Relaxed surfaces of Ir4WPb (I4/mmm)

Miller indices refer to the conventional cell with roughly a = 3.9 Å, c = 27.8 Å. A slab's termination, or an adsorbate's site, needn't be the most stable one. Unless it was free, the lattice is the bulk crystal's, which may come from another functional.

A (001) slab (8 Ir, 2 Pb and 2 W atoms), relaxed in r2SCAN:
12
Lattice="3.8851 0 0 0 3.8851 0 0 0 26.5114" pbc="T T F"
Pb 0 0 7.396
Ir 1.943 0 9.513
Ir 0 1.943 9.513
W 0 0 11.302
Ir 1.943 1.943 11.299
Ir 1.943 0 13.256
Ir 0 1.943 13.256
W 0 0 15.21
Ir 1.943 1.943 15.213
Ir 1.943 0 16.998
Ir 0 1.943 16.998
Pb 0 0 19.116

A (118) slab (40 Ir, 10 Pb and 10 W atoms), relaxed in r2SCAN:
60
Lattice="5.4944 0 0 2.7472 18.0135 0 0 0 24.0977" pbc="T T F"
Pb 2.748 0.295 7.167
Ir 1.363 2.716 7.537
Ir 4.131 2.716 7.537
Ir 2.747 4.905 7.712
W 5.494 4.969 7.775
Ir 1.348 7.236 7.867
Ir 4.145 7.236 7.866
Ir 5.494 9.507 8.031
Ir 4.107 11.747 7.989
Ir 6.879 11.747 7.99
W 2.747 9.57 8.075
Pb 5.494 14.084 8.288
Pb 2.747 16.383 9.392
Ir 1.379 0.875 9.634
Ir 4.116 0.875 9.634
W 2.747 3.132 9.658
Ir 5.494 3.12 9.754
Ir 1.374 5.51 9.978
Ir 4.12 5.509 9.978
W 5.494 7.855 10.024
Ir 2.747 7.858 10.145
Ir 4.132 10.121 10.169
Ir 6.855 10.12 10.169
Pb 2.747 12.696 10.276
Pb 5.495 14.631 11.496
Ir 2.747 1.409 11.845
W 5.495 1.361 11.798
Ir 4.138 17.144 11.789
Ir 6.851 17.144 11.79
Ir 1.374 3.769 12.049
Ir 4.121 3.769 12.049
Ir 5.494 6.128 12.253
W 2.747 6.176 12.3
Ir 1.356 8.407 12.308
Ir 4.137 8.406 12.308
Pb 5.494 10.92 12.602
Pb 2.747 12.855 13.822
Ir 4.134 15.43 13.929
Ir 6.857 15.43 13.929
Ir 2.748 17.693 13.953
Ir 1.373 2.028 14.12
Ir 4.122 2.028 14.12
W 5.495 17.696 14.073
Ir 2.747 4.417 14.344
W 5.494 4.405 14.44
Ir 1.368 6.662 14.464
Ir 4.126 6.662 14.464
Pb 2.747 9.168 14.706
Pb 5.494 11.466 15.81
W 2.748 15.981 16.023
Ir 4.109 13.804 16.108
Ir 6.881 13.804 16.109
Ir 5.495 16.043 16.067
Ir 1.399 0.301 16.231
Ir 4.097 0.301 16.231
W 2.747 2.568 16.323
Ir 5.495 2.632 16.386
Ir 1.384 4.821 16.561
Ir 4.111 4.821 16.561
Pb 5.494 7.242 16.931

A (114) slab (32 Ir, 8 Pb and 8 W atoms), relaxed in r2SCAN:
48
Lattice="5.4944 0 0 2.7472 15.2945 0 0 0 24.8722" pbc="T T F"
Ir 1.391 3.702 7.27
Ir 4.103 3.702 7.27
Ir 2.747 1.609 8.06
W 5.494 1.759 8.051
Pb 5.494 8.534 8.157
Ir 4.151 14.732 8.64
Ir 6.837 14.732 8.64
Pb 5.494 5.335 9.078
Ir 2.747 12.451 9.28
W 5.494 12.53 9.308
Ir 4.132 10.305 9.767
Ir 6.857 10.305 9.767
Ir 1.392 2.937 9.869
Ir 4.103 2.937 9.869
Pb 2.747 7.83 10.444
W 2.747 0.728 10.47
Ir 5.494 0.781 10.575
Ir 4.12 13.798 11.178
Ir 6.869 13.798 11.178
W 2.747 11.404 11.666
Ir 5.494 11.485 11.724
Pb 2.747 4.562 11.849
Ir 1.395 2.029 12.428
Ir 4.099 2.029 12.428
Ir 4.142 9.318 12.444
Ir 6.846 9.318 12.444
Pb 5.494 6.785 13.023
Ir 5.494 15.157 13.148
W 2.747 15.237 13.206
Ir 4.12 12.843 13.694
Ir 6.869 12.843 13.694
Ir 2.747 10.566 14.297
Pb 5.494 3.517 14.429
W 5.494 10.619 14.402
Ir 4.139 8.41 15.003
Ir 6.85 8.41 15.003
Ir 1.385 1.042 15.105
Ir 4.11 1.042 15.105
W 5.494 14.111 15.564
Ir 2.747 14.19 15.592
Pb 2.747 6.012 15.794
Ir 4.151 11.91 16.232
Ir 6.837 11.91 16.232
Pb 2.747 2.813 16.716
W 2.747 9.587 16.821
Ir 5.494 9.738 16.812
Ir 4.139 7.645 17.602
Ir 6.85 7.645 17.602

A (101) slab (24 Ir, 6 Pb and 6 W atoms), relaxed in r2SCAN with the first 12 atoms held:
36
Lattice="3.8851 0 0 -1.9426 14.4051 0 0 0 25.6621" pbc="T T F"
Pb 1.943 7.525 11.22
Ir 0 9.652 11.509
W 1.943 11.404 11.748
Ir 0 13.357 12.013
W 0 0.905 12.279
Ir 1.943 2.658 12.518
Pb 0 4.784 12.807
Ir 1.943 9.39 13.434
Ir 0 11.173 13.677
Ir 1.943 13.095 13.938
Ir 1.943 0.613 14.2
Ir 0 2.396 14.442
Pb 1.943 8.26 7.291
Ir 0 10.407 7.579
Pb 0 4.879 8.05
W 1.942 12.038 7.96
Ir 0 13.869 8.246
W 0 1.352 8.447
Ir 1.942 2.998 8.554
Ir 1.942 9.953 9.529
Ir 0 11.707 9.847
Ir 1.943 13.633 10.073
Ir 1.942 1.107 10.375
Ir 0 2.889 10.552
Pb 1.943 7.016 15.11
Ir 0 9.101 15.357
W 1.943 10.89 15.698
Ir 0 12.836 15.81
W 0 0.348 16.219
Ir 1.943 2.157 16.378
Pb 0 4.227 16.705
Ir 1.943 8.893 17.23
Ir 0 10.686 17.4
Ir 1.943 12.59 17.642
Ir 1.943 0.077 17.919
Ir 0 1.85 18.233

A (318) slab (72 Ir, 18 Pb and 18 W atoms), relaxed in r2SCAN:
108
Lattice="12.2858 0 0 3.6857 15.0958 0 0 0 24.3804" pbc="T T F"
Pb 7.527 8.375 7.181
Ir 9.175 6.075 7.413
Ir 3.118 6.302 7.479
Ir 12.878 2.445 7.735
W 11.129 4.374 7.682
Ir 4.981 4.496 7.652
W 2.479 0.45 7.849
Ir 6.833 2.563 7.774
Ir 7.967 13.764 7.794
Ir 14.197 13.827 7.837
Ir 8.605 0.604 7.853
Pb 9.672 11.588 8.027
Pb 3.689 8.955 8.262
Ir 5.553 6.853 8.52
W 7.326 4.93 8.58
Ir 13.483 4.918 8.649
Ir 11.643 6.798 8.581
W 11.018 0.994 8.742
Ir 9.258 2.983 8.709
Ir 4.269 14.211 8.739
Ir 3.062 2.885 8.783
Pb 6.055 12.036 8.814
Ir 10.39 14.125 8.757
Ir 4.865 0.938 8.935
Pb 12.256 9.48 9.521
W 3.684 5.384 9.733
Ir 1.817 7.265 9.677
Ir 7.995 7.289 9.685
Ir 9.845 5.401 9.835
Ir 5.495 3.305 9.949
W 7.336 1.254 9.997
Ir 11.681 3.339 9.968
Ir 12.884 14.486 10.019
Ir 1.251 1.327 10.087
Pb 14.697 12.272 10.139
Ir 6.746 14.505 10.077
Pb 8.612 9.905 10.724
Ir 4.294 7.724 10.841
Ir 6.151 5.817 10.918
W 12.291 5.851 10.883
Ir 10.444 7.734 10.893
Ir 7.983 3.778 11.033
W 3.669 1.747 11.14
Ir 1.84 3.763 11.107
Ir 15.344 14.937 11.146
Ir 9.817 1.736 11.154
Pb 11.036 12.729 11.18
Ir 9.196 14.93 11.228
Pb 4.932 10.369 11.829
W 8.604 6.266 12.046
Ir 12.91 8.143 12.013
Ir 6.758 8.155 11.993
Ir 2.459 6.236 12.055
Ir 4.3 4.2 12.19
Ir 10.443 4.2 12.19
W 12.282 2.133 12.334
Ir 6.141 2.163 12.326
Ir 1.842 0.244 12.388
Ir 7.976 0.256 12.367
Pb 7.354 13.125 12.551
W 4.931 6.652 13.24
Ir 11.069 6.663 13.226
Ir 3.09 8.565 13.153
Ir 9.228 8.558 13.234
Pb 13.536 10.766 13.2
Ir 6.76 4.636 13.273
Ir 12.903 4.621 13.348
Ir 4.306 0.675 13.539
Ir 10.442 0.665 13.487
W 8.595 2.549 13.497
Ir 2.449 2.582 13.462
Pb 3.673 13.589 13.657
Pb 9.874 11.223 14.242
Ir 7.349 7.072 14.293
Ir 5.54 8.989 14.304
Ir 3.105 5.094 14.432
Ir 9.205 5.06 14.412
W 13.55 7.145 14.384
Ir 11.687 9.009 14.361
Ir 11.041 2.998 14.545
W 4.916 3.015 14.648
Ir 0.605 1.11 14.695
Ir 6.783 1.134 14.703
Pb 12.316 14.015 14.86
Ir 3.735 7.461 15.445
Ir 5.538 5.514 15.598
W 9.868 7.405 15.638
Ir 8.017 9.284 15.641
Ir 14.182 9.37 15.624
Pb 6.231 11.459 15.566
Ir 7.403 3.481 15.731
Ir 11.627 5.416 15.672
Ir 9.243 1.601 15.8
W 1.274 3.469 15.8
Ir 3.047 1.546 15.86
Pb 8.596 14.54 16.118
Pb 14.9 11.907 16.353
Ir 12.281 7.795 16.527
W 6.121 7.949 16.532
Ir 10.375 9.667 16.543
Ir 1.767 5.836 16.607
Ir 8.008 5.954 16.646
Ir 4.319 9.731 16.587
Ir 3.619 3.903 16.729
W 9.757 4.025 16.698
Ir 5.482 2.097 16.901
Ir 11.71 2.324 16.967
Pb 1.073 0.024 17.2

A (116) slab (40 Ir, 10 Pb and 10 W atoms), relaxed in r2SCAN:
60
Lattice="5.4944 0 0 0 16.482 0 0 0 25.5074" pbc="T T F"
Pb 0 4.925 7.607
Ir 1.393 2.588 7.716
Ir 4.102 2.588 7.716
Ir 0 0.359 8.004
W 2.747 0.394 8.013
Ir 1.349 14.564 8.151
Ir 4.146 14.564 8.151
Ir 2.747 12.229 8.304
Pb 2.747 7.554 8.358
Ir 1.369 10.031 8.424
Ir 4.126 10.031 8.424
W 0 12.286 8.359
Pb 2.747 3.841 9.831
Ir 1.371 1.235 10.033
Ir 4.123 1.235 10.033
W 0 15.474 10.223
Ir 2.747 15.481 10.32
W 2.747 10.729 10.472
Ir 1.373 13.126 10.467
Ir 4.122 13.126 10.467
Ir 0 10.731 10.562
Ir 1.378 8.49 10.746
Ir 4.116 8.49 10.746
Pb 0 5.982 10.838
Pb 0 2.398 12.263
Ir 1.363 16.313 12.405
Ir 4.132 16.313 12.405
Ir 0 14.041 12.635
W 2.747 14.093 12.683
W 0 9.256 12.825
Ir 1.374 11.674 12.754
Ir 4.121 11.674 12.754
Ir 2.747 9.307 12.872
Ir 1.385 7.035 13.103
Ir 4.11 7.035 13.103
Pb 2.747 4.469 13.244
Pb 2.747 0.884 14.67
Ir 1.369 14.859 14.761
Ir 4.125 14.859 14.761
Ir 2.747 12.617 14.945
Ir 1.374 10.222 15.041
Ir 4.12 10.222 15.041
W 0 12.619 15.036
Ir 0 7.868 15.188
W 2.747 7.874 15.284
Ir 1.376 5.632 15.475
Ir 4.118 5.632 15.475
Pb 0 3.025 15.677
W 2.747 11.062 17.148
Ir 1.379 13.317 17.084
Ir 4.116 13.317 17.084
Pb 0 15.794 17.15
Ir 0 11.119 17.203
Ir 1.399 8.784 17.356
Ir 4.096 8.784 17.356
W 0 6.472 17.495
Ir 2.747 6.507 17.503
Ir 1.355 4.278 17.792
Ir 4.14 4.278 17.792
Pb 2.747 1.941 17.901

A (113) slab (64 Ir, 16 Pb and 16 W atoms), relaxed in r2SCAN:
96
Lattice="5.4944 0 0 2.7472 29.7128 0 0 0 25.0712" pbc="T T F"
Ir 2.747 25.55 7.319
W 5.494 25.536 7.392
Ir 1.355 1.544 7.509
Ir 4.139 1.544 7.509
Ir 4.12 23.477 8.017
Ir 6.868 23.477 8.017
Pb 2.747 6.433 8.11
Ir 1.406 12.522 8.22
Ir 4.088 12.522 8.22
Ir 2.747 29.204 8.426
W 5.494 29.364 8.374
Pb 5.494 18.403 8.521
Pb 2.747 21.031 8.653
Ir 5.494 10.342 8.993
W 2.747 10.461 9.001
Ir 4.127 27.062 9.018
Ir 6.862 27.062 9.018
Pb 2.747 3.294 9.215
Ir 4.097 16.162 9.232
Ir 6.892 16.162 9.232
Ir 1.369 8.252 9.63
Ir 4.125 8.252 9.63
W 2.747 14.014 9.802
W 2.747 24.748 9.792
Ir 5.494 24.782 9.83
Ir 5.494 14.053 10.016
Ir 1.366 0.919 10.12
Ir 4.129 0.919 10.12
Pb 5.494 5.793 10.406
Ir 4.111 22.66 10.658
Ir 6.878 22.66 10.658
Ir 1.379 11.826 10.774
Ir 4.115 11.826 10.774
Pb 2.747 17.974 10.903
Ir 5.494 28.499 10.931
W 2.747 28.516 10.965
Ir 2.747 9.542 11.51
W 5.494 9.521 11.491
Pb 5.494 20.264 11.455
Ir 4.133 26.271 11.719
Ir 6.855 26.271 11.719
Ir 4.095 15.428 11.758
Ir 6.893 15.428 11.758
Pb 5.494 2.654 12.037
Ir 1.381 7.447 12.337
Ir 4.113 7.447 12.337
W 5.494 23.916 12.459
Ir 2.747 24.03 12.461
Ir 2.747 13.3 12.611
W 5.494 13.414 12.612
Ir 1.366 0.171 12.735
Ir 4.128 0.171 12.735
Pb 2.747 4.964 13.034
Ir 4.095 21.902 13.313
Ir 6.893 21.902 13.313
Ir 1.361 11.06 13.352
Ir 4.133 11.06 13.352
Pb 5.494 17.066 13.616
Ir 2.747 27.788 13.561
W 5.494 27.809 13.58
W 2.747 8.815 14.106
Ir 5.494 8.831 14.14
Pb 2.747 19.356 14.168
Ir 4.115 25.504 14.297
Ir 6.873 25.504 14.297
Ir 1.384 14.67 14.414
Ir 4.111 14.67 14.414
Pb 2.747 1.824 14.665
Ir 1.381 6.698 14.952
Ir 4.113 6.698 14.952
Ir 5.494 23.277 15.055
Ir 5.494 12.549 15.241
W 2.747 12.582 15.279
W 2.747 23.316 15.269
Ir 4.125 29.078 15.442
Ir 6.863 29.078 15.442
Ir 4.097 21.168 15.839
Ir 6.892 21.168 15.839
Pb 5.494 4.324 15.856
Ir 1.367 10.268 16.054
Ir 4.127 10.268 16.054
W 2.747 26.869 16.07
Ir 5.494 26.988 16.078
Pb 2.747 16.299 16.418
Ir 2.747 8.126 16.645
Pb 5.494 18.927 16.551
W 5.494 7.966 16.697
Ir 4.088 24.808 16.851
Ir 6.9 24.808 16.851
Pb 5.494 1.184 16.961
Ir 1.374 13.853 17.054
Ir 4.12 13.853 17.054
Ir 1.392 6.074 17.562
Ir 4.102 6.074 17.562
W 5.494 11.795 17.679
Ir 2.747 11.781 17.752

A (112) slab (32 Ir, 8 Pb and 8 W atoms), relaxed in r2SCAN:
48
Lattice="5.4944 0 0 0 14.5354 0 0 0 24.7974" pbc="T T F"
Ir 0 1.378 7.536
W 2.747 1.357 7.608
Ir 1.384 10.162 7.687
Ir 4.11 10.162 7.687
Pb 0 7.831 8.415
Ir 1.34 13.835 8.415
Ir 4.155 13.835 8.415
Pb 2.747 5.263 8.54
Ir 1.369 2.951 9.087
Ir 4.126 2.951 9.087
W 0 11.635 9.186
Ir 2.747 11.673 9.356
W 0 0.877 10.045
Ir 2.747 0.898 10.082
Ir 1.374 9.605 10.269
Ir 4.12 9.605 10.269
Pb 0 4.736 10.972
Ir 1.373 13.275 11.098
Ir 4.121 13.275 11.098
Pb 2.747 7.283 11.229
Ir 1.374 2.349 11.834
Ir 4.121 2.349 11.834
W 2.747 11.087 11.947
Ir 0 11.088 11.955
Ir 0 0.333 12.842
W 2.747 0.333 12.851
Ir 1.374 9.071 12.963
Ir 4.121 9.071 12.963
Pb 2.747 4.137 13.568
Ir 1.373 12.681 13.7
Ir 4.121 12.681 13.7
Pb 0 6.685 13.826
Ir 1.374 1.816 14.528
Ir 4.12 1.816 14.528
Ir 2.747 10.522 14.716
W 0 10.543 14.752
Ir 2.747 14.282 15.441
W 0 14.32 15.611
Ir 1.369 8.469 15.71
Ir 4.126 8.469 15.71
Pb 2.747 6.157 16.257
Pb 0 3.589 16.382
Ir 1.34 12.121 16.383
Ir 4.155 12.121 16.383
Ir 1.384 1.258 17.11
Ir 4.11 1.258 17.11
W 2.747 10.063 17.19
Ir 0 10.043 17.261

A (111) slab (64 Ir, 16 Pb and 16 W atoms), relaxed in r2SCAN with the first 37 atoms held:
96
Lattice="5.4944 0 0 -2.7472 28.6788 0 0 0 25.4924" pbc="T T F"
Pb 2.747 20.066 10.668
Pb 0 22.557 10.908
Ir 1.374 10.354 11.114
Ir 4.121 10.354 11.114
W 0 26.454 11.283
Ir 2.747 26.485 11.286
Ir 1.374 14.076 11.472
Ir 4.121 14.076 11.472
Ir 0 1.668 11.658
W 2.747 1.699 11.661
Ir -1.374 17.799 11.83
Ir 1.374 17.799 11.83
Pb 2.747 5.595 12.036
Pb 0 8.086 12.275
Ir -1.374 24.562 12.481
Ir 1.374 24.562 12.481
W 0 11.983 12.65
Ir 2.747 12.014 12.653
Ir -1.374 28.284 12.839
Ir 1.374 28.284 12.839
W 0 15.906 13.028
Ir 2.747 15.876 13.025
Ir 1.374 3.328 13.197
Ir 4.121 3.328 13.197
Pb 0 19.803 13.403
Pb 2.747 22.294 13.643
Ir 1.374 10.091 13.848
Ir 4.121 10.091 13.848
Ir 0 26.221 14.021
W 2.747 26.191 14.018
Ir 1.374 13.813 14.206
Ir 4.121 13.813 14.206
W 0 1.435 14.395
Ir 2.747 1.405 14.392
Ir -1.374 17.535 14.565
Ir 1.374 17.535 14.565
Pb 0 5.332 14.77
Ir 1.337 0.101 7.507
Ir 4.157 0.101 7.507
W 0 16.303 7.735
Ir 2.747 16.303 7.666
Ir 1.384 3.812 7.834
Ir 4.11 3.812 7.834
Pb 0 20.346 8.411
Ir 1.361 10.611 8.484
Ir 4.133 10.611 8.484
W 0 1.905 8.727
Pb 2.747 22.673 8.703
Ir 0 26.792 8.663
W 2.747 26.879 8.657
Ir 1.408 14.346 8.78
Ir 4.087 14.346 8.78
Ir 2.747 1.919 9.035
Ir -1.384 18.039 9.035
Ir 1.384 18.039 9.035
Pb 0 5.849 9.162
Pb 2.747 8.381 9.459
Ir -1.366 24.863 9.702
Ir 1.366 24.863 9.702
W 2.747 12.25 9.806
Ir 0 12.295 9.975
Ir -1.379 28.565 10.144
Ir 1.379 28.565 10.144
W 2.747 16.096 10.229
Ir 0 16.13 10.255
Ir 1.361 3.608 10.466
Ir 4.134 3.608 10.466
Pb 2.747 7.853 15.044
Ir -1.377 24.286 15.22
Ir 1.377 24.286 15.22
Ir 0 11.756 15.425
W 2.747 11.799 15.454
Ir -1.365 27.995 15.633
Ir 1.365 27.995 15.633
Ir 0 15.596 15.706
W 2.747 15.644 15.869
Ir 1.373 3.029 15.976
Ir 4.121 3.029 15.976
Pb 2.747 19.509 16.211
Pb 0 22.112 16.565
Ir 2.747 26 16.623
Ir 1.383 9.863 16.653
Ir 4.111 9.863 16.653
W 0 25.862 16.694
W 2.747 1.106 16.931
Ir 1.407 13.551 16.899
Ir 4.087 13.551 16.899
Ir 0 1.098 16.996
Pb 2.747 5.223 16.977
Pb 0 7.539 17.234
Ir -1.362 17.281 17.196
Ir 1.362 17.281 17.196
W 0 11.604 17.95
Ir -1.394 24.156 17.9
Ir 1.394 24.156 17.9
Ir 2.747 11.598 18.019
